Relaxed surfaces of Ti6Ga2C (P-3m1)

Miller indices refer to the conventional cell with roughly a = 5.8 Å, c = 4.7 Å. A slab's termination, or an adsorbate's site, needn't be the most stable one. Unless it was free, the lattice is the bulk crystal's, which may come from another functional.

A (02-21) slab (6 C, 12 Ga and 36 Ti atoms, net moment 0.4 μB), relaxed in r2SCAN:
54
Lattice="5.7563 0 0 -2.8782 10.6824 0 0 0 26.1134" pbc="T T F"
Ti 1.4 5.101 7.437
Ti 4.356 5.101 7.437
C 2.878 6.565 7.377
Ti 2.878 10.567 7.395
Ga 0 10.316 7.476
Ti 2.878 2.471 7.641
Ga 0 2.663 7.759
Ti -1.423 7.983 7.801
Ti 1.423 7.983 7.801
Ti 1.413 0.836 9.487
Ti 4.343 0.836 9.487
Ga 0 6.28 9.549
Ti 2.878 6.302 9.584
C 2.878 2.33 9.675
Ti 1.433 3.822 9.89
Ti 4.323 3.822 9.89
Ti 0 9.103 9.979
Ga 2.878 9.112 9.953
Ti 2.878 2.042 11.745
Ga 0 2.079 11.716
Ti -1.472 7.378 11.8
Ti 1.472 7.378 11.8
C 0 8.853 12.018
Ti 0 4.928 12.055
Ga 2.878 4.903 12.114
Ti -1.476 10.313 12.169
Ti 1.476 10.313 12.169
Ti 1.476 3.17 13.944
Ti 4.28 3.17 13.944
Ga 2.878 8.581 13.999
C 0 4.63 14.096
Ti 0 8.555 14.058
Ti -1.472 6.106 14.313
Ti 1.472 6.106 14.313
Ga 2.878 0.723 14.398
Ti 0 0.759 14.369
Ti 0 4.381 16.134
Ga 2.878 4.372 16.161
Ti -1.433 9.662 16.224
Ti 1.433 9.662 16.224
C 0 0.471 16.438
Ti 2.878 7.182 16.529
Ti 1.465 1.965 16.627
Ti 4.291 1.965 16.627
Ga 0 7.204 16.565
Ti -1.423 5.501 18.313
Ti 1.423 5.501 18.313
Ga 2.878 0.139 18.354
Ti 0 0.33 18.472
Ga 0 3.168 18.637
Ti 2.878 2.917 18.718
C 2.878 6.919 18.737
Ti -1.4 8.383 18.677
Ti 1.4 8.383 18.677

A (10-11) slab (6 C, 12 Ga and 36 Ti atoms), relaxed in r2SCAN:
54
Lattice="5.7563 0 0 0 13.7357 0 0 0 24.4872" pbc="T T F"
Ti 1.451 6.296 7.466
Ti 4.305 6.296 7.466
Ti 1.427 13.164 7.466
Ti 4.329 13.164 7.466
Ga 0 1.566 8.575
Ti 2.878 1.732 8.581
Ga 2.878 8.434 8.575
Ti 0 8.599 8.581
C 0 6.476 8.851
C 2.878 13.344 8.851
Ti 0 4.357 8.954
Ti 2.878 11.225 8.954
Ga 2.878 4.51 9.129
Ga 0 11.378 9.129
Ti 1.47 6.649 10.305
Ti 4.286 6.649 10.305
Ti 1.408 13.517 10.305
Ti 4.348 13.517 10.305
Ti 1.413 2.692 10.772
Ti 4.343 2.692 10.772
Ti 1.465 9.56 10.772
Ti 4.291 9.56 10.772
Ga 0 4.866 11.928
Ga 2.878 11.734 11.928
Ti 2.878 4.945 12.013
Ti 0 11.813 12.013
C 2.878 2.88 12.244
C 0 9.748 12.244
Ti 2.878 0.815 12.474
Ti 0 7.683 12.474
Ga 0 0.894 12.559
Ga 2.878 7.762 12.559
Ti 1.413 3.068 13.715
Ti 4.343 3.068 13.715
Ti 1.465 9.936 13.715
Ti 4.291 9.936 13.715
Ti 1.408 5.979 14.183
Ti 4.348 5.979 14.183
Ti 1.47 12.847 14.183
Ti 4.286 12.847 14.183
Ga 2.878 1.25 15.358
Ga 0 8.118 15.358
Ti 0 1.403 15.533
Ti 2.878 8.27 15.533
C 2.878 6.152 15.636
C 0 13.02 15.636
Ti 2.878 4.028 15.906
Ga 0 4.194 15.912
Ti 0 10.896 15.906
Ga 2.878 11.062 15.912
Ti 1.427 6.332 17.021
Ti 4.329 6.332 17.021
Ti 1.451 13.2 17.021
Ti 4.305 13.2 17.021
